Relaxed structures: amorphous Si50La21B19P10 oxide

A learned potential made each cell by melting and quenching, and DFT then relaxed it at 0 K.

A cell of the glass, with its volume free (B7La8O66P3Si18), relaxed in r2SCAN+rVV10:
102
Lattice="11.5187 0 0 0 11.5187 0 0 0 11.5187" pbc="T T T"
O 1.693 6.618 0.149
Si 1.95 8.214 0.051
O 8.045 9.597 0.101
O 4.567 10.428 0.404
O 8.839 2.429 0.508
O 0.567 8.993 0.473
O 6.27 2.267 0.685
Si 4.681 2.663 0.706
Si 2.286 0.764 0.992
O 7.48 4.653 1.025
Si 0.496 5.91 1.002
O 0.984 4.372 1.212
O 3.695 1.529 1.254
Si 7.604 3.042 1.302
O 2.965 8.502 1.322
O 1.068 1.723 1.559
O 4.554 3.983 1.622
Si 3.707 9.928 1.629
O 7.985 11.484 1.559
P 8.261 9.979 1.676
O 2.386 10.935 1.929
La 10.117 1.057 2.128
O 9.713 9.758 2.056
Si 0.963 3.195 2.324
O 0.066 6.647 2.377
O 7.296 9.22 2.518
La 0.471 9.001 2.809
O 7.823 2.702 2.885
B 4.643 3.879 3.001
O 11.082 3.205 3.116
O 4.463 9.794 3.076
O 2.27 3.314 3.268
O 5.352 2.859 3.572
O 11.297 11.296 3.749
B 2.635 4.555 3.834
O 3.987 4.811 3.753
Si 6.755 2.192 4.068
O 2.444 8.955 4.145
B 3.729 9.361 4.182
O 6.802 0.64 4.3
O 1.757 5.372 4.378
La 11.097 5.302 4.639
La 6.629 9.881 4.771
O 7.234 7.686 5.194
O 8.037 5.413 5.278
O 10.138 9.615 5.339
Si 11.072 10.994 5.296
B 8.161 6.819 5.418
O 4.398 9.337 5.375
O 7.176 2.972 5.454
O 0.421 7.693 5.583
O 9.496 7.089 5.777
O 5.473 4.976 5.94
O 10.259 0.599 6.14
Si 7.032 4.439 6.058
Si 10.556 8.262 6.138
O 0.944 10.615 6.051
O 3.562 3.483 6.514
La 2.56 8.459 6.541
O 2.352 1.009 6.62
O 11.392 4.575 6.722
O 3.32 6.061 6.704
P 4.195 4.883 6.812
O 7.207 9.864 7.152
B 1.59 11.366 7.162
Si 2.79 2.302 7.429
Si 10.508 0.885 7.734
O 7.308 4.492 7.672
O 10.588 8.582 7.761
O 2.378 10.425 7.89
O 10.462 2.474 7.977
Si 0.072 3.653 7.994
O 0.502 0.342 8.073
O 1.582 3.061 8.14
O 4.732 4.763 8.285
O 5.039 9.108 8.273
P 6.461 9.63 8.426
O 3.899 1.827 8.572
O 9.575 0.117 8.788
Si 6.219 4.328 8.847
B 10.161 7.869 8.846
O 10.195 6.533 8.905
O 6.029 2.733 9.182
O 7.233 8.514 9.298
O 6.408 10.879 9.35
B 4.685 2.485 9.482
O 11.403 4.347 9.456
La 3.866 10.666 9.73
O 9.728 8.597 9.954
Si 10.343 5.362 10.05
O 8.864 4.721 10.241
O 6.389 5.203 10.175
O 2.39 8.832 10.161
La 0.122 10.558 10.168
La 8.224 0.622 10.604
Si 8.216 8.38 10.574
O 4.195 2.861 10.682
O 2.018 0.321 10.99
Si 7.689 5.403 11.128
O 7.973 6.982 11.318
O 10.322 0.182 11.506
O 10.738 5.923 11.496

A cell of the glass, with its volume free (B7La7O67P4Si18), relaxed in r2SCAN+rVV10:
103
Lattice="11.5497 0 0 0 11.5497 0 0 0 11.5497" pbc="T T T"
O 9.917 4.169 0.431
O 10.255 7.608 0.439
O 7.209 8.732 0.435
La 8.064 10.771 0.411
O 6.657 6.09 0.767
O 0.526 0.101 0.874
O 3.697 8.18 1.127
O 6.052 0.032 1.154
O 2.542 2.923 1.49
La 4.693 4.048 1.564
B 7.447 5.361 1.609
O 10.13 9.983 1.561
Si 10.861 8.472 1.664
O 0.848 8.75 1.716
O 9.592 0.884 1.761
O 7.205 4.045 1.771
Si 10.836 11.441 1.905
B 1.412 2.916 2.04
O 3.319 5.859 2.114
La 9.396 3.184 2.324
La 2.558 10.092 2.337
O 8.45 5.93 2.415
P 3.729 7.277 2.376
O 0.262 2.864 2.569
P 5.595 11.348 2.586
O 4.191 0.296 2.775
O 5.284 7.156 2.812
O 5.393 9.752 2.8
O 10.242 7.796 3.005
O 7.65 8.378 3.181
Si 8.787 7.224 3.341
O 11.49 11.331 3.391
O 5.088 2.992 3.531
O 3.059 8.056 3.488
Si 6.061 8.428 3.461
O 6.715 0.139 3.55
B 4.213 2.473 4.362
O 2.924 3.065 4.546
O 8.593 2.672 4.65
O 2.01 0.199 4.783
O 8.797 6.741 4.867
Si 0.404 11.519 4.937
O 5.848 8.381 5.058
O 4.458 1.344 5.184
La 7.937 0.1 5.565
O 11.101 1.177 5.647
O 0.208 10.204 5.834
Si 3.172 0.631 5.876
O 9.395 9.977 5.88
P 8.332 3.198 6.045
Si 2.318 3.28 6.037
O 0.705 3.501 6.096
O 7.882 4.67 6.096
Si 8.386 6.222 6.313
O 4.669 6.276 6.252
Si 5.652 7.553 6.437
B 10.565 9.938 6.521
O 7.254 2.388 6.715
Si 11.206 2.424 6.717
O 3.103 4.534 6.664
O 3.555 10.821 6.652
O 2.525 1.821 6.793
O 9.713 3.128 6.797
O 6.144 11.005 6.844
O 7.13 7.043 6.914
B 4.134 5.318 7.062
O 9.705 6.172 7.207
O 4.932 8.614 7.435
Si 4.862 10.251 7.47
O 8.538 0.504 7.908
O 10.726 9.709 7.877
O 0.077 1.941 8.174
O 0.633 5.561 8.217
O 4.657 5.173 8.342
Si 10.611 5.857 8.497
La 6.164 1.159 8.617
O 4.493 2.724 8.771
O 4.78 10.693 9.015
B 8.843 0.505 9.202
O 10.013 4.605 9.341
P 4.144 4.065 9.367
O 2.595 4.222 9.391
O 10.607 7.191 9.415
Si 10.612 10.134 9.402
B 0.38 1.799 9.514
Si 1.588 5.542 9.575
O 10.093 0.103 9.694
O 2.395 6.879 9.767
O 1.292 0.851 9.921
O 7.871 0.777 10.16
O 9.413 9.301 10.173
O 5.552 7.465 10.329
La 3.697 8.642 10.295
O 0.434 9.992 10.253
O 8.188 6.923 10.398
O 11.364 2.595 10.452
Si 9.579 7.698 10.535
Si 10.827 4.112 10.693
O 4.749 4.282 10.713
O 0.596 5.083 10.789
Si 1.275 11.198 11.01
Si 6.833 7.345 11.25
O 2.675 10.596 11.481

A cell of the glass, with its volume free (B6La8O67P4Si18), relaxed in r2SCAN+rVV10:
103
Lattice="11.4071 0 0 0 11.4071 0 0 0 11.4071" pbc="T T T"
O 6.423 8.922 0.096
O 10.319 1.457 0.326
Si 11.034 2.917 0.258
O 1.223 2.997 0.28
O 7.79 6.678 0.615
P 1.616 7.794 0.634
O 6.145 4.614 0.695
O 1.486 6.264 0.726
O 0.314 8.342 1.224
O 2.841 8.352 1.268
La 10.584 10.453 1.269
O 6.257 11.335 1.273
Si 6.302 1.496 1.415
La 10.112 6.466 1.535
O 10.606 3.797 1.574
Si 7.004 5.621 1.656
O 7.72 2.129 1.944
La 4.662 9.698 1.966
O 8.287 5.127 2.437
O 9.379 8.675 2.418
O 5.139 1.966 2.467
O 5.9 6.484 2.466
Si 10.706 3.644 3.203
O 0.159 10.824 3.301
Si 8.129 2.095 3.504
O 0.604 2.794 3.568
O 10.882 5.186 3.696
B 5.654 7.104 3.665
O 8.567 0.552 3.79
O 5.535 8.427 3.821
O 9.414 2.986 3.869
O 4.668 4.045 3.928
O 3.895 10.747 3.923
Si 5.253 2.557 3.971
Si 9.371 8.473 3.998
O 6.836 2.502 4.395
O 8.157 7.451 4.355
O 10.719 7.612 4.45
B 1.289 2.414 4.705
O 5.411 6.352 4.825
Si 0.562 11.257 4.774
O 1.616 1.108 4.868
O 9.151 9.73 4.983
O 4.378 1.738 5.093
Si 10.712 6.102 5.062
Si 4.21 0.115 5.244
Si 4.614 5.001 5.247
Si 9.159 11.327 5.16
O 3.07 5.462 5.443
O 10.618 0.454 5.531
B 8.225 6.792 5.564
O 1.629 3.304 5.671
O 9.256 5.858 5.747
O 1.134 10.099 5.744
O 5.827 11.101 5.676
O 0.505 5.729 6.054
O 8.146 0.398 6.348
Si 1.841 4.815 6.261
La 5.388 8.483 6.356
O 5.28 4.226 6.487
O 7.343 7.037 6.521
O 3.156 8.536 6.547
O 3.372 11.159 6.615
Si 2.312 9.844 6.832
P 6.728 0.123 6.912
O 6.205 1.337 7.611
O 2.217 4.612 7.803
O 5.044 6.568 7.85
O 6.787 10.286 7.775
La 7.226 5.117 7.859
O 8.99 3.64 8
La 4.142 2.67 8.07
O 1.636 9.819 8.335
O 9.191 6.558 8.484
O 10.88 8.394 8.936
O 4.961 8.737 9.06
P 4.956 7.233 9.218
O 5.642 3.907 9.426
O 4.181 0.775 9.466
Si 9.158 3.211 9.494
P 9.848 7.374 9.524
Si 0.751 9.297 9.587
O 8.953 1.608 9.739
O 6.434 6.849 9.827
La 1.88 5.387 9.957
O 2.889 3.234 10.08
O 3.906 6.583 10.087
La 6.19 10.867 10.177
O 10.571 3.622 10.275
O 8.736 8.26 10.267
O 8.004 3.948 10.427
O 1.594 8.107 10.454
B 3.549 0.366 10.612
O 10.569 6.55 10.589
O 0.228 10.376 10.601
Si 6.428 3.673 10.807
B 9.273 0.906 10.869
B 2.266 2.412 10.95
Si 7.29 7.749 10.923
O 2.512 1.107 11.191
O 8.693 11.19 11.23
O 6.146 2.127 11.311
O 4.033 10.701 11.27

A cell of the glass, with its volume free (B7La7O65P4Si17), relaxed in r2SCAN+rVV10:
100
Lattice="11.1281 0 0 0 11.1281 0 0 0 11.1281" pbc="T T T"
O 2.907 2.107 0.047
O 9.432 9.34 0.312
Si 10.274 1.828 0.425
O 0.57 1.041 0.462
O 4.954 7.301 0.619
O 10.45 3.36 0.821
O 6.799 9.002 0.808
La 4.3 10.018 0.808
O 3.138 5.528 0.944
O 10.883 7.191 0.9
Si 6.577 7.322 0.984
O 2.505 8.28 1.073
O 9.308 0.992 1.448
La 0.746 4.994 1.378
Si 10.168 8.482 1.474
P 3.268 2.261 1.6
O 4.676 3.084 1.612
O 3.656 0.884 2.071
O 6.745 1.538 2.1
O 0.241 9.438 2.051
O 2.223 3.074 2.261
Si 1.67 8.697 2.344
O 6.531 6.889 2.535
Si 8.255 1.095 2.635
Si 5.908 2.802 2.65
O 9.005 8.13 2.573
O 7.015 4.056 2.67
O 2.7 9.701 3.133
O 1.24 7.492 3.405
O 8.768 2.481 3.46
O 9.239 5.028 3.52
P 8.269 3.931 3.629
O 8.072 11 3.615
B 8.979 7.946 3.899
Si 6.314 7.353 4.052
O 5.63 8.842 4.135
O 10.789 0.232 4.222
O 5.493 2.693 4.233
B 0.63 1.117 4.358
O 1.964 0.759 4.517
O 0.325 2.498 4.544
O 7.875 7.528 4.617
Si 2.44 10.359 4.61
O 10.08 8.217 4.696
Si 0.585 8.016 4.802
O 5.443 6.369 4.98
O 7.653 3.884 5.1
O 1.297 9.384 5.271
O 3.822 10.276 5.449
Si 6.364 2.953 5.593
Si 5.169 9.406 5.602
La 9.095 10.897 5.642
O 0.646 6.892 5.943
O 3.197 6.878 5.881
P 10.964 2.79 6.005
O 10.565 4.226 6.131
B 4.587 6.804 6.138
O 6.725 1.506 6.225
O 6.333 10.376 6.21
O 9.867 1.828 6.414
La 9.332 6.166 6.621
O 5.117 8.144 6.609
O 1.136 2.423 6.789
O 5.751 3.812 6.796
B 6.098 0.444 6.859
Si 1.985 6.856 6.967
B 5.984 5.144 7.132
O 8.881 8.903 7.205
O 4.846 5.909 7.283
O 7.162 5.673 7.503
O 1.817 5.469 7.771
O 1.835 8.116 7.936
O 5.362 0.532 7.988
Si 1.711 2.577 8.307
O 3.247 2.963 8.333
B 8.47 9.59 8.266
O 8.511 11.006 8.276
O 10.443 5.969 8.476
Si 0.659 5.18 8.908
O 0.64 3.564 9.039
La 5.907 7.358 9
O 1.534 1.146 9.078
O 7.255 2.182 9.142
B 5.12 10.913 9.208
O 7.93 8.931 9.386
O 5.16 9.575 9.356
Si 8.244 1.016 9.515
La 5.096 2.862 9.533
O 3.457 7.053 9.931
O 9.668 1.529 10.063
La 1.315 8.156 10.11
O 4.852 0.585 10.271
O 1.097 5.758 10.34
O 4.998 5.206 10.356
Si 1.838 0.86 10.63
O 7.6 0.018 10.677
O 2.377 10.488 10.772
O 7.372 6.691 10.928
Si 7.937 9.599 10.904
P 4.013 6.159 11.05

A cell of the glass, with its volume free (B7La8O66P3Si18), relaxed in r2SCAN+rVV10:
102
Lattice="11.4774 0 0 0 11.4774 0 0 0 11.4774" pbc="T T T"
O 9.045 4.534 0.095
Si 5.326 2.814 0.368
O 0.969 5.963 0.384
Si 10.186 3.443 0.529
O 6.355 3.851 0.956
O 9.713 2.071 1.192
O 2.511 7.898 1.196
Si 1.419 0.397 1.315
O 3.991 2.533 1.268
O 4.965 6.991 1.534
O 2.867 11.116 1.644
O 11.063 4.16 1.732
Si 0.869 5.121 1.75
O 0.032 11.338 1.921
O 2.264 4.367 1.96
O 1.585 1.862 2.085
P 3.789 7.716 2.063
O 8.344 7.293 2.203
B 7.949 8.493 2.313
Si 2.849 2.892 2.36
La 6.697 5.379 2.542
O 4.129 9.095 2.644
O 7.647 9.671 2.583
O 0.675 6.146 3.027
O 7.048 0.929 3.08
Si 3.418 10.564 3.085
O 3.271 6.889 3.289
La 10.72 1.723 3.421
O 6.107 3.325 3.544
O 3.225 2.88 3.896
O 4.529 11.33 3.858
P 6.891 2.095 3.997
Si 1.841 6.677 4.026
O 2.057 10.347 3.955
O 8.568 5.179 4.058
O 8.381 2.584 4.227
O 1.215 8.029 4.613
La 9.682 7.239 4.68
La 6.549 10.616 4.665
O 10.611 3.612 4.843
O 9.965 0.256 4.875
Si 9.056 3.92 4.951
O 5.777 5.511 5.09
O 2.23 5.581 5.146
O 7.328 7.704 5.241
O 6.232 1.711 5.331
Si 1.847 9.408 5.262
La 4.585 3.504 5.563
O 10.306 8.982 5.823
O 3.31 9.106 5.839
Si 6.304 6.727 5.992
B 9.417 11.406 6.059
O 8.084 11.34 6.316
O 8.34 3.946 6.444
B 1.668 5.493 6.392
O 0.893 10.043 6.379
B 10.987 9.942 6.46
O 9.607 6.21 6.695
O 5.045 7.445 6.703
O 5.638 10.03 6.802
O 1.016 6.582 6.904
O 1.863 4.323 7.047
Si 4.477 8.957 6.962
O 10.263 10.938 7.113
Si 8.595 5.223 7.4
O 7.028 6.023 7.533
O 4.556 3.656 7.938
B 0.4 6.611 8.147
O 3.721 8.948 8.414
O 0.369 2.805 8.545
La 7.816 10.427 8.491
Si 1.276 4.12 8.575
O 11.322 7.766 8.585
O 7.196 8.3 8.798
O 9.031 4.801 8.897
O 0.466 5.486 8.935
Si 6.596 6.877 9.058
O 3.526 1.708 9.175
P 3.912 3.161 9.206
O 5.021 6.843 9.393
O 2.606 4.003 9.515
O 10.27 1.348 9.606
B 11.056 2.407 9.614
O 5.873 11.347 9.605
Si 3.959 8.022 9.757
O 9.763 9.491 9.948
Si 10.612 8.149 10.014
O 2.57 7.213 10.11
Si 8.836 5.552 10.336
O 7.289 6.037 10.26
O 4.825 3.489 10.41
O 9.784 6.842 10.515
La 3.677 11.26 10.511
B 6.573 0.482 10.613
O 7.882 0.224 10.741
O 11.18 3.259 10.735
O 4.254 9.071 10.915
O 0.386 8.38 11.093
O 1.378 0.392 11.194
La 10.121 11.448 11.349
Si 1.609 7.359 11.386
O 5.777 1.282 11.471

A cell of the glass, with its volume free (B7La7O67P4Si18), relaxed in r2SCAN+rVV10:
103
Lattice="11.2127 0 0 0 11.2127 0 0 0 11.2127" pbc="T T T"
La 10.864 4.473 0.135
Si 5.012 9.096 0.374
B 8.568 0.539 0.543
O 7.195 0.441 0.643
O 2.701 1.533 0.634
La 3.739 5.804 0.629
O 3.745 8.184 0.561
P 1.519 10.213 1.212
O 9.057 7.954 1.331
O 0.376 0.009 1.536
O 1.467 6.447 1.506
O 9.267 1.095 1.573
O 5.567 6.417 1.71
O 0.987 8.818 1.653
O 5.619 9.744 1.785
Si 6.292 0.041 1.906
Si 3.629 1.841 1.918
O 0.023 2.801 1.943
O 3.866 3.473 1.91
O 5.001 1.002 2.087
B 1.601 7.619 2.089
O 2.723 10.557 2.052
Si 10.756 1.278 2.177
O 9.591 5.634 2.584
Si 8.996 7.138 2.758
O 7.224 0.08 3.219
O 3.347 5.305 3.201
Si 6.046 6.539 3.196
O 7.461 7.277 3.308
O 2.378 7.798 3.315
O 2.889 1.935 3.365
Si 3.295 3.606 3.576
O 10.672 1.195 3.809
O 6.213 5.104 3.926
O 9.802 7.962 3.889
La 10.526 4.041 4.05
La 3.712 10.017 4.017
Si 3.3 6.651 4.054
O 4.805 7.336 4.115
O 4.628 3.435 4.554
O 1.967 3.872 4.646
O 10.432 10.218 4.769
Si 7.109 10.947 4.809
B 10.507 0.339 4.906
B 5.58 4.418 4.901
O 1.748 11.092 5
O 7.951 9.623 5.127
O 5.526 10.922 5.133
Si 9.469 8.944 5.164
O 9.003 3.26 5.43
O 2.782 6.22 5.529
O 7.614 1.041 5.699
Si 1.797 4.933 5.906
O 0.232 5.247 5.951
O 10.203 0.969 6.097
O 5.801 4.546 6.211
Si 8.905 1.925 6.306
P 2.27 0.028 6.406
O 3.2 1.211 6.537
O 9.665 8.146 6.516
O 3.142 9.881 6.488
La 5.365 1.931 6.589
O 2.439 4.375 7.305
O 1.269 11.165 7.543
O 3.271 7.774 7.645
B 3.564 9.201 7.705
O 8.579 2.186 7.864
La 4.865 5.853 7.914
La 10.106 6.356 7.922
O 4.796 9.543 8.149
O 0.921 7.391 8.321
B 2.032 8.012 8.295
O 5.006 3.452 8.412
O 5.753 0.781 8.473
O 8.474 4.767 8.518
O 6.541 7.347 8.508
O 2.347 9.358 8.769
Si 1.997 4.555 8.904
Si 8.502 3.284 9.102
O 0.431 4.731 9.073
Si 5.591 10.572 9.096
O 7.059 9.761 9.163
Si 1.578 10.799 9.259
O 2.772 0.72 9.371
O 3.034 5.663 9.459
P 7.04 8.271 9.568
O 0.018 11.194 9.569
O 7.028 2.862 9.838
P 5.598 3.377 9.818
O 2.313 3.252 9.888
O 8.48 7.893 9.887
Si 3.118 1.935 10.341
O 9.531 3.06 10.31
B 10.28 10.573 10.307
O 5.492 4.76 10.409
O 4.717 2.323 10.573
O 10.404 6.579 10.649
O 4.936 10.402 10.593
O 9.141 0.016 10.654
O 10.465 9.269 10.684
O 6.221 8.164 10.875
O 1.802 10.236 10.954
Si 9.675 7.916 11.061
